Relaxed surfaces of InV3O9 (C2/c)

Miller indices refer to the conventional cell with roughly a = 14.8 Å, b = 7.3 Å, c = 10.6 Å, beta = 126.2°. A slab's termination, or an adsorbate's site, needn't be the most stable one. Unless it was free, the lattice is the bulk crystal's, which may come from another functional.

A (111) slab (6 In, 54 O and 18 V atoms), relaxed in r2SCAN with the first 31 atoms held:
78
Lattice="8.0676 0 0 2.2246 12.3984 0 0 0 28.4347" pbc="T T F"
O 4.993 0.713 11.629
O 4.778 6.422 11.976
O 7.577 8.573 12.043
O 2.308 10.724 12.11
O 7.936 4.035 12.457
O 2.448 5.554 13.064
V 4.995 0.627 13.282
V 3.999 6.037 13.384
V 7.787 8.25 13.76
O 8.061 11.696 13.796
O 3.332 0.544 13.852
O 5.739 2.072 13.958
O 7.849 6.618 14.027
O 0.544 0.527 14.137
O 4.861 4.748 14.217
In 8.895 4.748 14.217
In 10.007 10.947 14.217
O 9.178 8.97 14.297
O 1.873 2.878 14.408
O 3.984 7.424 14.476
O 6.391 8.953 14.582
O 3.886 10.199 14.639
V 1.936 1.246 14.674
V 5.723 3.459 15.051
V 4.728 8.869 15.153
O 7.275 3.942 15.371
O 1.787 5.461 15.977
O 9.639 11.17 16.325
O 2.146 0.923 16.392
O 4.944 3.074 16.458
O 4.729 8.783 16.806
O 2.331 8.575 7.397
O 7.948 1.8 7.946
O 5.61 0.651 8.688
V 2.463 8.118 8.902
O 3.382 6.667 8.982
V 7.194 1.071 9.146
V 2.788 3.194 9.319
O 2.949 1.561 9.42
O 4.185 4.018 9.59
O 8.882 7.982 9.619
O 2.258 12.014 9.642
O 6.148 7.791 9.732
O 7.238 10.288 9.847
O 3.273 9.389 9.85
In 5.046 6.017 9.982
In 6.412 12.22 9.965
O 1.403 3.891 10.087
O 6.831 4.932 10.101
V 7.436 8.684 10.298
O 7.208 2.209 10.549
V 3.132 10.92 10.688
V 7.822 3.806 10.836
O 4.694 11.502 10.897
O 7.201 10.407 17.451
V 1.823 5.638 17.655
V 8.766 10.942 17.74
O 2.531 7.193 18.025
V 2.318 0.785 18.184
O 8.295 5.624 18.279
O 2.731 4.421 18.372
O 5.461 5.464 18.418
In 4.623 3.568 18.521
O 6.427 0.051 18.602
In 5.599 9.607 18.568
O 4.788 11.581 18.576
O 3.609 1.694 18.686
O 9.565 9.808 18.759
O 0.864 1.42 18.87
O 6.741 7.952 19.057
V 6.804 6.233 19.155
O 6.32 2.768 19.362
V 2.489 8.412 19.354
V 7.235 1.344 19.542
O 4.046 8.954 19.756
O 1.819 7.779 20.634
O 6.864 5.801 20.699
O 7.292 0.93 21.06

A (100) slab (4 In, 36 O and 12 V atoms), relaxed in r2SCAN with the first 22 atoms held:
52
Lattice="7.1928 0 0 0 10.3409 0 0 0 26.2561" pbc="T T F"
O 5.911 0.477 11.013
O 1.282 5.647 11.013
O 0.691 2.41 11.335
O 6.502 7.58 11.335
V 2.865 5.088 11.56
V 4.328 10.259 11.56
O 3.384 1.204 11.998
O 3.809 6.374 11.998
O 2.686 4.051 12.839
O 4.507 9.221 12.839
In 1.798 2.119 13.128
In 5.395 7.289 13.128
O 0.911 0.186 13.418
O 6.282 5.357 13.418
O 0.213 3.033 14.258
O 6.98 8.204 14.258
V 6.462 4.319 14.696
V 0.731 9.49 14.696
O 2.905 1.827 14.921
O 4.288 6.998 14.921
O 4.879 3.76 15.243
O 2.314 8.931 15.243
O 2.999 9.203 7.533
O 4.66 4.585 7.576
O 3.591 2.288 8.141
In 2.649 0.616 8.51
V 4.499 3.614 8.794
O 3.757 6.905 8.846
V 2.874 8.201 8.943
O 0.726 0.841 9.078
O 1.196 7.849 9.213
O 6.371 5.8 9.308
O 6.048 2.847 9.362
O 3.448 9.566 10.143
V 6.953 1.662 10.204
O 3.611 4.241 10.196
V 0.15 6.71 10.178
V 3.747 2.697 16.079
O 0.015 5.166 16.06
V 3.357 7.746 16.052
O 7.044 10.183 16.113
O 2.774 3.607 16.948
O 2.452 6.56 16.894
O 4.792 1.559 17.043
O 4.322 8.566 17.178
V 6.471 1.206 17.313
O 0.161 2.502 17.41
V 0.903 5.793 17.462
In 6.245 8.791 17.746
O 7.188 7.12 18.115
O 6.595 0.205 18.723
O 1.064 4.823 18.68

A (10-1) slab (6 In, 54 O and 18 V atoms), relaxed in r2SCAN with the first 36 atoms held:
78
Lattice="7.1928 0 0 0 11.8441 0 0 0 29.8774" pbc="T T F"
O 2.686 1.72 11.787
V 4.328 5.765 11.759
O 0.911 7.642 11.787
V 6.462 11.687 11.759
O 3.596 4.292 12.386
O 0 10.214 12.386
O 6.282 0.942 12.985
V 2.865 2.819 13.013
O 4.507 6.864 12.985
V 0.731 8.741 13.013
O 1.282 3.271 13.651
O 2.314 9.193 13.651
O 3.809 2.184 14.214
O 6.98 8.106 14.214
O 6.502 5.121 14.368
O 4.288 11.043 14.368
In 5.395 0.924 14.939
V 0.251 3.885 14.939
In 5.395 6.846 14.939
V 3.345 9.807 14.939
O 6.502 2.649 15.509
O 4.288 8.571 15.509
O 3.809 5.586 15.664
O 6.98 11.508 15.664
O 1.282 4.498 16.227
O 2.314 10.42 16.227
O 4.507 0.905 16.892
V 2.865 4.95 16.865
O 6.282 6.827 16.892
V 0.731 10.872 16.865
O 3.596 3.477 17.492
O 0 9.399 17.492
O 0.911 0.128 18.091
V 4.328 2.004 18.119
O 2.686 6.05 18.091
V 6.462 7.926 18.119
O 0.236 10.303 6.588
O 2.838 5.422 7.646
O 0.698 0.622 8.09
V 0.037 10.862 8.05
O 5.384 10.812 8.405
O 5.404 4.888 8.571
V 3.617 4.865 8.894
O 0.642 9.692 9.211
O 3.08 0.072 9.346
O 3.072 3.328 9.297
O 0.599 6.282 9.323
In 1.704 1.682 9.588
V 4.159 10.695 9.577
V 6.773 4.985 9.654
O 3.45 9.122 9.715
O 0.369 3.549 9.768
In 1.674 8.051 9.805
O 3.387 6.161 10.32
O 0.234 0.58 10.665
O 4.927 11.132 11.12
O 5.907 5.334 11.221
O 5.907 2.436 18.656
O 4.927 8.482 18.757
O 0.234 7.189 19.213
O 3.387 1.608 19.557
O 0.369 4.22 20.11
In 1.674 11.563 20.072
V 6.773 2.785 20.223
O 3.45 10.492 20.162
In 1.704 6.087 20.289
V 4.159 8.919 20.3
O 3.08 7.698 20.531
O 0.599 1.488 20.555
O 3.072 4.442 20.581
O 0.642 9.922 20.667
V 3.617 2.904 20.984
O 5.404 2.881 21.306
O 5.384 8.802 21.472
O 0.698 7.148 21.787
V 0.037 8.751 21.827
O 2.838 2.348 22.232
O 0.236 9.311 23.289

A (11-2) slab (6 In, 54 O and 18 V atoms), relaxed in r2SCAN with the first 29 atoms held:
78
Lattice="8.0676 0 0 3.7762 13.1758 0 0 0 26.9294" pbc="T T F"
O 3.558 8.131 11.372
O 8.554 10.189 11.465
In 8.922 12.307 11.54
O 5.514 1.25 11.614
O 2.443 3.307 11.707
O 7.76 7.574 12.107
V 6.293 2.59 12.193
O 6.976 12.62 12.34
O 7.845 2.205 12.626
V 3.495 8.167 13.025
O 8.505 5.076 13.126
V 8.504 6.702 13.443
O 9.751 12.11 13.509
In 1.397 3.234 13.586
O 5.431 3.234 13.586
O 2.099 7.254 13.606
O 3.285 9.822 13.586
O 4.471 12.389 13.566
O 4.887 7.534 13.662
V 6.134 12.942 13.729
O 2.357 1.392 14.045
V 11.143 11.477 14.147
O 3.017 4.263 14.545
O 7.662 7.024 14.832
V 4.569 3.878 14.978
O 6.878 12.07 15.064
O 8.419 3.161 15.464
O 5.348 5.218 15.557
In 5.716 7.336 15.632
O 2.932 0.188 7.441
O 9.293 7.477 7.394
O 10.505 10.223 8.068
O 10.542 13.026 8.162
O 6.467 4.991 8.416
V 10.247 8.536 8.379
O 3.721 7.825 8.452
In 8.258 6.135 8.621
V 2.492 0.014 8.945
V 11.181 11.788 8.9
O 4.88 12.015 8.978
O 4 3.61 9.334
O 1.339 4.585 9.443
O 7.126 7.65 9.412
O 1.954 1.76 9.512
V 5.449 4.539 9.684
O 7.605 12.645 9.803
In 5.119 7.896 9.903
O 9.445 8.387 9.875
V 2.36 3.327 10.03
O 4.937 5.887 10.49
O 10.642 11.779 10.515
V 7.808 8.861 10.836
O 6.208 9.429 10.839
O 6.455 3.736 10.862
O 6.574 9.34 15.724
O 11.098 11.588 15.813
O 4.576 2.689 16.228
V 6.938 10.842 16.337
O 4.019 8.119 16.476
V 8.335 6.756 16.709
O 8.474 10.82 17.022
V 8.511 3.378 17.109
O 8.935 5.25 17.087
O 9.393 7.969 17.244
O 6.894 6.945 17.442
O 5.783 11.203 17.569
In 10.064 12.031 17.569
O 1.647 2.548 17.703
V 5.319 2.258 17.826
V 3.03 8.346 17.821
O 5.263 0.545 17.933
O 6.977 2.925 17.868
O 3.139 10.048 18.385
O 11.652 12.602 18.827
V 4.514 11.19 18.86
O 4.496 2.903 18.999
O 3.46 7.363 18.97
O 5.134 10.931 20.284
